Relaxed structures: Pnma SrGd2O4(001) on Amm2 BaTiO3(010)

2 cells of SrGd2O4(001) on 3 of BaTiO3(010), with [010] along [10-1]; the film is strained by +0.6% and −2.9% in the plane and +0.9% along its normal. The learned potential PET-MAD placed the film on the substrate, for up to three pairs of terminations. DFT then relaxed up to 6 Å on each side of the interface, with the rest of the substrate held and the rest of the film rigid, and the same atoms of each slab alone.

The interface (21 Ba, 32 Gd, 127 O, 16 Sr and 21 Ti atoms), relaxed in r2SCAN+rVV10:
217
Lattice="3.9716 5.6833 0 -7.9432 5.6833 0 0 0 56" pbc="T T F"
O -5.959 7.101 6.516
O -1.988 7.101 6.516
O 1.984 7.101 6.516
Ba 0.003 0.006 7.575
Ba -3.968 5.689 7.575
Ba 0.003 5.689 7.575
O -3.977 3.015 7.673
O -0.005 3.015 7.673
O -3.977 8.698 7.673
Ti -1.976 2.628 7.758
Ti -5.948 8.311 7.758
Ti -1.976 8.311 7.758
O -5.961 4.432 9.059
O -1.989 4.432 9.059
O 1.982 4.432 9.059
O -1.985 1.513 9.178
O -5.957 7.196 9.178
O -1.985 7.196 9.178
O -0.003 0.065 10.508
Ti -5.951 5.599 10.505
Ti -1.98 5.599 10.505
Ti 1.992 5.599 10.505
O -3.975 5.748 10.508
O -0.003 5.748 10.508
Ba -3.969 2.854 10.558
Ba 0.003 2.854 10.558
Ba -3.969 8.537 10.558
O -5.957 4.354 11.922
O -1.986 4.354 11.922
O 1.986 4.354 11.922
O -1.986 1.513 11.968
O -5.957 7.196 11.968
O -1.986 7.196 11.968
Ba 0 0.007 13.362
Ti -1.986 2.783 13.362
O -3.972 2.919 13.362
O 0 2.919 13.362
Ba -3.972 5.691 13.362
Ba 0 5.691 13.362
Ti -5.957 8.466 13.362
Ti -1.986 8.466 13.362
O -3.972 8.603 13.362
O -1.986 1.513 14.756
O -5.957 4.354 14.802
O -1.986 4.354 14.802
O 1.986 4.354 14.802
O -5.957 7.196 14.756
O -1.986 7.196 14.756
O 0 0.078 16.197
Ba -3.972 2.849 16.197
Ba 0 2.849 16.197
Ti -5.957 5.625 16.197
Ti -1.986 5.625 16.197
Ti 1.986 5.625 16.197
O -3.972 5.761 16.197
O 0 5.761 16.197
Ba -3.972 8.532 16.197
O -1.986 1.513 17.637
O -5.957 4.354 17.59
O -1.986 4.354 17.59
O 1.986 4.354 17.59
O -5.957 7.196 17.637
O -1.986 7.196 17.637
Ba 0 0.007 19.031
Ti -1.986 2.783 19.031
O -3.972 2.919 19.031
O 0 2.919 19.031
Ba -3.972 5.691 19.031
Ba 0 5.691 19.031
Ti -5.957 8.466 19.031
Ti -1.986 8.466 19.031
O -3.972 8.603 19.031
O -1.972 1.514 20.409
O -5.966 7.207 20.429
O -1.979 7.212 20.405
O 2 4.343 20.48
O -5.962 4.364 20.485
O -1.978 4.366 20.485
Ba 0.014 2.874 21.846
O 0.018 0.071 21.866
Ba -3.981 2.875 21.854
Ti -6.011 5.618 21.859
Ti 1.967 5.608 21.851
Ti -2.019 5.658 21.895
O -3.972 5.785 21.853
O 0.05 5.767 21.859
Ba -3.993 8.519 21.896
O -1.919 1.542 23.216
O -1.932 7.205 23.222
O -5.969 4.365 23.269
O -1.971 4.396 23.285
O 1.992 4.409 23.31
O -6.063 7.253 23.377
Ti -1.961 2.654 24.639
Ba -4.048 5.711 24.61
Ba 0.032 5.709 24.619
Ba -3.944 11.281 24.723
Ti -2.032 8.429 24.786
O -3.98 8.465 24.753
O -3.82 3.045 24.86
Ti -5.97 8.448 24.871
O -0.133 3.173 25.052
O -1.805 7.038 25.891
O 1.95 7.013 25.877
O -6.231 7.191 26.065
O -2.141 9.669 26.292
O 2.355 4.048 26.59
O -4.027 6.254 26.994
Sr -0.218 8.114 27.445
Gd -3.834 8.342 27.583
Sr -2.194 5.223 27.742
Gd 0.445 3.118 27.826
Gd -5.854 5.598 27.911
Gd 2.341 6.018 27.907
O -1.836 2.812 28.15
O 0.145 5.545 28.075
O 0.314 1.067 28.304
O -4.209 4.362 29.126
O -2.087 7.26 29.074
O -5.227 7.529 29.248
O -3.428 9.938 29.221
O 0.234 3.455 30.072
O 2.12 6.23 30.143
Gd -2.064 2.889 30.469
Gd -0.075 5.738 30.463
Gd -3.779 6.275 30.546
Gd -1.791 9.055 30.555
Sr 0.562 1.008 30.87
Sr 2.609 3.803 30.957
O -2.097 5.02 31.337
O -0.082 7.871 31.407
O -5.328 5.236 31.726
O -3.261 7.98 31.824
O -1.323 2.356 32.551
O 0.662 5.198 32.551
O -6.091 7.884 32.976
O -4.105 10.725 32.976
Sr -3.386 3.846 33.344
Sr -1.4 6.688 33.344
Gd 0.169 3.421 33.812
Gd -6.049 5.699 33.846
Gd 2.155 6.262 33.812
Gd -4.063 8.541 33.846
O -3.823 6.301 34.216
O -1.837 9.142 34.216
O -1.467 4.534 34.981
O 0.519 7.375 34.981
O -0.354 1.708 35.371
O 1.631 4.55 35.371
O -5.945 5.623 36.136
O -3.959 8.465 36.136
Gd -1.992 2.819 36.539
Gd -0.006 5.66 36.539
Gd -3.719 6.222 36.506
Gd -1.733 9.064 36.506
Sr 1.564 2.398 37.008
Sr 3.55 5.24 37.008
O -3.675 4.04 37.374
O -1.689 6.882 37.374
O -0.499 3.884 37.801
O 1.486 6.726 37.801
O -4.473 6.728 38.592
O -2.487 9.57 38.592
O 0.297 1.199 39.022
O 2.282 4.041 39.022
Sr -2.407 5.241 39.387
Sr -0.421 8.082 39.387
Gd 0.254 3.38 39.889
Gd -5.963 5.66 39.855
Gd 2.24 6.222 39.889
Gd -3.977 8.502 39.855
O -1.972 2.782 40.258
O 0.013 5.624 40.258
O -4.327 4.549 41.022
O -2.341 7.391 41.022
O -5.438 7.375 41.414
O -3.452 10.216 41.414
O 0.15 3.46 42.177
O 2.136 6.301 42.177
Gd -2.076 2.86 42.548
Gd -0.091 5.702 42.548
Gd -3.802 6.262 42.582
Gd -1.817 9.104 42.582
Sr 0.585 1.001 43.05
Sr 2.571 3.843 43.05
O -2.119 5.042 43.418
O -0.133 7.884 43.418
O -5.296 5.198 43.842
O -3.31 8.04 43.842
O -1.323 2.356 44.636
O 0.662 5.198 44.636
O -6.057 7.872 45.034
O -4.072 10.714 45.034
Sr -3.35 3.812 45.437
Sr -1.365 6.653 45.437
Gd 0.18 3.418 45.856
Gd -6.051 5.746 45.911
Gd 2.166 6.26 45.856
Gd -4.065 8.587 45.911
O -3.812 6.28 46.242
O -1.826 9.122 46.242
O -1.424 4.558 47.01
O 0.562 7.4 47.01
O -0.176 1.543 47.259
O 1.81 4.385 47.259
O -5.838 5.585 48.299
O -3.852 8.427 48.299
Gd -3.467 6.011 48.368
Gd -1.481 8.853 48.368
Gd -1.856 2.73 48.669
Gd 0.129 5.571 48.669
Sr -6.281 8.032 48.799
Sr -4.296 10.874 48.799
O -3.593 3.983 49.07
O -1.607 6.824 49.07
O -0.103 3.62 49.567
O 1.883 6.462 49.567

The strained slab of Pnma SrGd2O4(001) alone (32 Gd, 64 O and 16 Sr atoms), relaxed in r2SCAN+rVV10:
112
Lattice="3.9716 5.6833 0 -7.9432 5.6833 0 0 0 35.84" pbc="T T F"
O -3.96 6.398 6.465
O -1.974 9.24 6.465
O 0.461 1.098 6.872
O 2.447 3.94 6.872
Sr -2.213 5.138 7.261
Sr -0.228 7.979 7.261
Gd -5.75 5.534 7.353
Gd -3.764 8.376 7.353
Gd 0.619 3.104 7.699
Gd 2.604 5.946 7.699
O -1.783 2.702 7.772
O 0.203 5.544 7.772
O -4.062 4.339 8.809
O -2.076 7.181 8.808
O -5.382 7.405 9.014
O -3.396 10.247 9.014
O 0.237 3.402 9.859
O 2.223 6.244 9.859
Gd -2.037 2.891 10.157
Gd -0.051 5.732 10.157
Gd -3.748 6.244 10.217
Gd -1.762 9.085 10.217
Sr 0.656 0.964 10.694
Sr 2.642 3.805 10.694
O -2.044 5.017 11.073
O -0.058 7.858 11.073
O -5.233 5.168 11.476
O -3.247 8.01 11.476
O -1.275 2.339 12.257
O 0.711 5.181 12.257
O -6.042 7.867 12.681
O -4.056 10.708 12.681
Sr -3.337 3.829 13.05
Sr -1.351 6.671 13.05
Gd 0.218 3.404 13.517
Gd 2.203 6.245 13.517
Gd -6 5.682 13.552
Gd -4.014 8.524 13.552
O -3.774 6.284 13.921
O -1.788 9.125 13.921
O -1.418 4.517 14.687
O 0.568 7.358 14.687
O -0.305 1.691 15.077
O 1.68 4.533 15.077
O -5.896 5.606 15.841
O -3.91 8.448 15.841
Gd -1.943 2.802 16.245
Gd 0.043 5.643 16.245
Gd -3.67 6.205 16.211
Gd -1.684 9.047 16.211
Sr 1.613 2.381 16.713
Sr 3.598 5.223 16.713
O -3.626 4.023 17.08
O -1.64 6.864 17.08
O -0.451 3.867 17.506
O 1.535 6.709 17.506
O -4.424 6.711 18.298
O -2.438 9.553 18.298
O 0.346 1.182 18.727
O 2.331 4.024 18.727
Sr -2.358 5.224 19.093
Sr -0.372 8.065 19.093
Gd 0.303 3.363 19.594
Gd -5.914 5.643 19.561
Gd 2.288 6.205 19.594
Gd -3.928 8.485 19.561
O -1.924 2.765 19.964
O 0.062 5.607 19.964
O -4.278 4.532 20.727
O -2.292 7.374 20.727
O -5.389 7.357 21.119
O -3.403 10.199 21.119
O 0.199 3.443 21.883
O 2.185 6.284 21.883
Gd -2.027 2.843 22.253
Gd -0.042 5.685 22.253
Gd -3.753 6.245 22.287
Gd -1.768 9.087 22.287
Sr 0.634 0.984 22.755
Sr 2.62 3.826 22.755
O -2.07 5.025 23.124
O -0.084 7.867 23.124
O -5.247 5.181 23.548
O -3.261 8.023 23.548
O -1.275 2.339 24.341
O 0.711 5.181 24.341
O -6.008 7.855 24.74
O -4.023 10.697 24.74
Sr -3.301 3.795 25.143
Sr -1.316 6.636 25.143
Gd 0.229 3.401 25.562
Gd -6.002 5.729 25.616
Gd 2.215 6.242 25.562
Gd -4.017 8.57 25.616
O -3.763 6.263 25.947
O -1.777 9.105 25.947
O -1.375 4.541 26.715
O 0.611 7.383 26.715
O -0.127 1.526 26.965
O 1.859 4.367 26.965
O -5.789 5.568 28.005
O -3.803 8.41 28.005
Gd -3.418 5.994 28.074
Gd -1.432 8.836 28.074
Gd -1.808 2.713 28.375
Gd 0.178 5.554 28.375
Sr -6.232 8.015 28.504
Sr -4.247 10.857 28.504
O -3.544 3.966 28.776
O -1.558 6.807 28.776
O -0.054 3.603 29.272
O 1.932 6.445 29.272
